Relaxed structures: MgS0.75Te0.25/Zn0.0625Cd0.125Mg0.8125S0.4375Se0.5625 on GaAs(110)

Each layer is strained to the substrate's lattice, and an alloy is one quasirandom cell.

Bulk Zn0.0625Cd0.125Mg0.8125S0.4375Se0.5625, strained in its (110) plane (2 Cd, 13 Mg, 7 S, 9 Se and 1 Zn atoms), relaxed in r2SCAN+rVV10:
32
Lattice="7.9917 0 0 0 11.302 0 0 0 8.46" pbc="T T T"
Se 1.978 9.839 1.001
Mg 7.932 0.022 1.072
Cd 4.063 0.104 1.105
S 2.038 4.179 1.148
S 5.952 4.206 1.057
Mg 0.001 5.509 1.072
Mg 3.994 5.645 1.087
S 6.031 9.812 1.058
Zn 2.047 2.871 3.115
Se 7.904 6.93 3.149
Mg 5.936 8.501 3.104
Se 0.026 1.481 3.162
S 3.963 1.532 3.191
Mg 5.935 2.963 3.161
S 4.087 6.937 3.162
Cd 2.046 8.411 3.184
Mg 3.997 0.138 5.192
Se 2.04 4.179 5.217
Mg 7.99 0.081 5.3
S 5.952 4.217 5.268
Mg 7.935 5.577 5.269
Mg 4.055 5.731 5.296
Se 5.968 9.844 5.277
Se 2.023 9.881 5.342
Se 4.021 1.474 7.345
Se 7.968 1.453 7.436
Mg 5.992 3.019 7.389
Se 7.972 6.936 7.419
S 4.015 6.951 7.441
Mg 2.057 8.387 7.39
Mg 2.002 2.948 7.484
Mg 5.93 8.47 7.466

A superlattice of the two layers (4 Cd, 58 Mg, 38 S, 18 Se, 8 Te and 2 Zn atoms), relaxed in r2SCAN:
128
Lattice="7.9917 0 0 0 11.302 0 0 0 34.0044" pbc="T T T"
S 5.975 4.254 1.062
Mg 3.995 5.688 1.095
S 2.007 9.802 1.085
S 5.989 9.803 1.12
Mg 0.012 11.189 1.116
Mg 3.989 11.196 1.07
S 2.017 4.245 1.152
Mg 0.001 5.614 1.165
Mg 6.003 2.624 2.88
S 3.961 1.322 3.025
S 0.045 1.312 3.098
Mg 2.001 2.78 3.13
S 0.028 7.096 3.101
S 3.974 7.106 3.106
Mg 1.988 8.527 3.16
Mg 6.01 8.473 3.195
Mg 4.007 11.245 5.018
Mg 0.155 5.709 5.073
Mg 3.843 5.676 5.075
Mg 7.989 0.123 5.249
S 1.98 4.124 5.197
Te 6.013 4.076 5.17
S 1.956 9.945 5.168
S 6.044 9.935 5.182
Te 3.955 1.268 7.409
Mg 1.856 2.997 7.416
Te 0.018 7.071 7.424
Te 3.996 7.059 7.422
Mg 2.018 8.889 7.388
Mg 5.992 8.876 7.409
S 0.049 1.325 7.452
Mg 6.148 2.831 7.593
Mg 0.037 0.033 9.575
S 1.982 4.147 9.625
S 6.014 4.165 9.627
S 1.962 9.877 9.622
Mg 0.013 5.58 9.723
Mg 3.988 5.558 9.718
S 6.047 9.902 9.654
Mg 3.984 11.166 9.731
Mg 6.005 2.614 11.499
S 0.045 1.32 11.642
S 3.959 1.332 11.636
S 0.025 7.083 11.631
S 3.978 7.101 11.642
Mg 1.975 8.513 11.637
Mg 1.991 2.777 11.673
Mg 6.025 8.479 11.682
Mg 0.16 5.724 13.616
Mg 3.846 5.702 13.638
Mg 4.007 11.199 13.588
S 1.986 4.147 13.724
Te 6.015 4.111 13.745
S 1.949 9.912 13.672
S 6.049 9.896 13.721
Mg 7.986 0.103 13.779
Te 3.957 1.332 15.907
Mg 2.02 8.834 15.87
S 0.035 1.362 15.958
Mg 1.846 3.021 15.956
Te 0.016 7.026 16
Te 4.005 7.028 16.017
Mg 5.996 8.853 15.964
Mg 6.144 2.865 16.174
Mg 7.953 0.156 18.115
S 1.998 4.078 18.224
Se 1.931 9.906 18.175
S 6.079 9.917 18.185
S 5.988 4.122 18.255
Mg 0.012 5.479 18.271
Mg 3.979 5.513 18.316
Cd 4.043 0.102 18.383
Mg 5.936 8.508 20.18
Se 0.019 1.474 20.303
Zn 2.026 2.866 20.264
S 4.089 6.928 20.305
Se 7.885 6.919 20.317
Cd 2.032 8.389 20.301
S 3.959 1.561 20.428
Mg 5.949 2.953 20.396
Mg 7.978 0.046 22.421
Mg 3.991 0.116 22.388
Se 2.035 4.202 22.362
Mg 4.059 5.742 22.449
Se 5.956 9.819 22.39
S 5.958 4.237 22.471
Mg 7.935 5.602 22.457
Se 2.018 9.856 22.483
Se 4.015 1.473 24.523
Se 7.965 1.431 24.563
Mg 1.992 2.943 24.615
Mg 5.993 3.005 24.571
S 4.02 6.963 24.591
Se 7.971 6.956 24.6
Mg 2.063 8.388 24.555
Mg 5.929 8.485 24.604
Se 1.966 9.835 26.633
Mg 7.917 0.012 26.673
Cd 4.049 0.103 26.746
S 2.035 4.182 26.742
S 5.953 4.213 26.687
Mg 0.002 5.517 26.704
Mg 3.993 5.653 26.688
S 6.018 9.808 26.668
Zn 2.036 2.878 28.717
Mg 5.925 8.495 28.714
Se 0.015 1.482 28.762
S 3.957 1.544 28.826
Mg 5.93 2.97 28.791
S 4.075 6.937 28.768
Se 7.895 6.928 28.789
Cd 2.035 8.422 28.832
Mg 3.988 0.163 30.834
Se 2.035 4.175 30.834
Mg 7.979 0.084 30.901
S 5.952 4.216 30.901
Mg 7.936 5.588 30.916
Mg 4.051 5.729 30.895
Se 5.955 9.865 30.869
Se 2.019 9.898 30.991
Se 4.012 1.409 33.043
Mg 5.984 2.976 32.992
S 4.01 6.994 33.013
Se 7.978 6.992 33.033
Se 7.972 1.414 33.073
Mg 2.004 2.928 33.081
Mg 2.06 8.439 33.075
Mg 5.931 8.494 33.051
